Relaxed structures: Ti8NiZn3

In Ti8NiZn3, every Zn atom was replaced by Cu, Cd or Hg. Each began in the structure of Ti8NiZn3, and the atoms and the lattice relaxed within its symmetry.

Ti8NiZn3 (P4/mmm), relaxed in PBEsol:
{"group": "P4/mmm", "cell": {"a": 2.955, "c": 21.014}, "sites": [["Ni", "1a", 0, 0, 0], ["Ti", "2g", 0, 0, 0.1599], ["Ti", "2g", 0, 0, 0.3276], ["Ti", "2h", 0.5, 0.5, 0.0728], ["Ti", "2h", 0.5, 0.5, 0.416], ["Zn", "1b", 0, 0, 0.5], ["Zn", "2h", 0.5, 0.5, 0.2439]]}

Ti8NiZn3 (P4/mmm), relaxed in r2SCAN+rVV10:
{"group": "P4/mmm", "cell": {"a": 2.989, "c": 20.845}, "sites": [["Ni", "1a", 0, 0, 0], ["Ti", "2g", 0, 0, 0.1606], ["Ti", "2g", 0, 0, 0.3278], ["Ti", "2h", 0.5, 0.5, 0.0732], ["Ti", "2h", 0.5, 0.5, 0.4164], ["Zn", "1b", 0, 0, 0.5], ["Zn", "2h", 0.5, 0.5, 0.2442]]}

Ti8NiCu3 (P4/mmm), relaxed in r2SCAN:
{"group": "P4/mmm", "cell": {"a": 2.941, "c": 20.841}, "sites": [["Cu", "1b", 0, 0, 0.5], ["Cu", "2h", 0.5, 0.5, 0.2459], ["Ni", "1a", 0, 0, 0], ["Ti", "2g", 0, 0, 0.1642], ["Ti", "2g", 0, 0, 0.3279], ["Ti", "2h", 0.5, 0.5, 0.0747], ["Ti", "2h", 0.5, 0.5, 0.4183]]}

Ti8NiCu3 (P4/mmm), relaxed in PBEsol:
{"group": "P4/mmm", "cell": {"a": 2.921, "c": 20.64}, "sites": [["Cu", "1b", 0, 0, 0.5], ["Cu", "2h", 0.5, 0.5, 0.2459], ["Ni", "1a", 0, 0, 0], ["Ti", "2g", 0, 0, 0.1642], ["Ti", "2g", 0, 0, 0.3281], ["Ti", "2h", 0.5, 0.5, 0.0749], ["Ti", "2h", 0.5, 0.5, 0.4181]]}

Ti8NiCu3 (P4/mmm), relaxed in r2SCAN+rVV10:
{"group": "P4/mmm", "cell": {"a": 2.933, "c": 20.766}, "sites": [["Cu", "1b", 0, 0, 0.5], ["Cu", "2h", 0.5, 0.5, 0.2459], ["Ni", "1a", 0, 0, 0], ["Ti", "2g", 0, 0, 0.1643], ["Ti", "2g", 0, 0, 0.3279], ["Ti", "2h", 0.5, 0.5, 0.0747], ["Ti", "2h", 0.5, 0.5, 0.4184]]}

Ti8NiCd3 (P4/mmm), relaxed in PBEsol:
{"group": "P4/mmm", "cell": {"a": 2.855, "c": 24.739}, "sites": [["Cd", "1b", 0, 0, 0.5], ["Cd", "2h", 0.5, 0.5, 0.2354], ["Ni", "1a", 0, 0, 0], ["Ti", "2g", 0, 0, 0.1424], ["Ti", "2g", 0, 0, 0.3288], ["Ti", "2h", 0.5, 0.5, 0.0648], ["Ti", "2h", 0.5, 0.5, 0.4067]]}

Ti8NiCd3 (P4/mmm), relaxed in r2SCAN+rVV10:
{"group": "P4/mmm", "cell": {"a": 2.862, "c": 25.065}, "sites": [["Cd", "1b", 0, 0, 0.5], ["Cd", "2h", 0.5, 0.5, 0.235], ["Ni", "1a", 0, 0, 0], ["Ti", "2g", 0, 0, 0.1418], ["Ti", "2g", 0, 0, 0.3286], ["Ti", "2h", 0.5, 0.5, 0.0644], ["Ti", "2h", 0.5, 0.5, 0.4062]]}

Ti8NiHg3 (P4/mmm), relaxed in PBEsol:
{"group": "P4/mmm", "cell": {"a": 2.9, "c": 23.884}, "sites": [["Hg", "1b", 0, 0, 0.5], ["Hg", "2h", 0.5, 0.5, 0.2362], ["Ni", "1a", 0, 0, 0], ["Ti", "2g", 0, 0, 0.1448], ["Ti", "2g", 0, 0, 0.3277], ["Ti", "2h", 0.5, 0.5, 0.0655], ["Ti", "2h", 0.5, 0.5, 0.4081]]}

Ti8NiHg3 (P4/mmm), relaxed in r2SCAN+rVV10:
{"group": "P4/mmm", "cell": {"a": 2.924, "c": 23.856}, "sites": [["Hg", "1b", 0, 0, 0.5], ["Hg", "2h", 0.5, 0.5, 0.236], ["Ni", "1a", 0, 0, 0], ["Ti", "2g", 0, 0, 0.1453], ["Ti", "2g", 0, 0, 0.3271], ["Ti", "2h", 0.5, 0.5, 0.0656], ["Ti", "2h", 0.5, 0.5, 0.4081]]}

Ti8NiHg3 (P4/mmm), held on the lattice of Ti8NiZn3, relaxed in r2SCAN:
{"group": "P4/mmm", "cell": {"a": 2.997, "c": 20.923}, "sites": [["Hg", "1b", 0, 0, 0.5], ["Hg", "2h", 0.5, 0.5, 0.2392], ["Ni", "1a", 0, 0, 0], ["Ti", "2g", 0, 0, 0.1497], ["Ti", "2g", 0, 0, 0.3291], ["Ti", "2h", 0.5, 0.5, 0.0687], ["Ti", "2h", 0.5, 0.5, 0.4106]]}

Ti8NiHg3 (P4/mmm), held on the lattice of Ti8NiZn3, relaxed in PBEsol:
{"group": "P4/mmm", "cell": {"a": 2.955, "c": 21.013}, "sites": [["Hg", "1b", 0, 0, 0.5], ["Hg", "2h", 0.5, 0.5, 0.2386], ["Ni", "1a", 0, 0, 0], ["Ti", "2g", 0, 0, 0.1489], ["Ti", "2g", 0, 0, 0.3287], ["Ti", "2h", 0.5, 0.5, 0.0681], ["Ti", "2h", 0.5, 0.5, 0.4102]]}

Ti8NiHg3 (P4/mmm), held on the lattice of Ti8NiZn3, relaxed in r2SCAN+rVV10:
{"group": "P4/mmm", "cell": {"a": 2.989, "c": 20.845}, "sites": [["Hg", "1b", 0, 0, 0.5], ["Hg", "2h", 0.5, 0.5, 0.2393], ["Ni", "1a", 0, 0, 0], ["Ti", "2g", 0, 0, 0.1499], ["Ti", "2g", 0, 0, 0.3291], ["Ti", "2h", 0.5, 0.5, 0.0688], ["Ti", "2h", 0.5, 0.5, 0.4107]]}
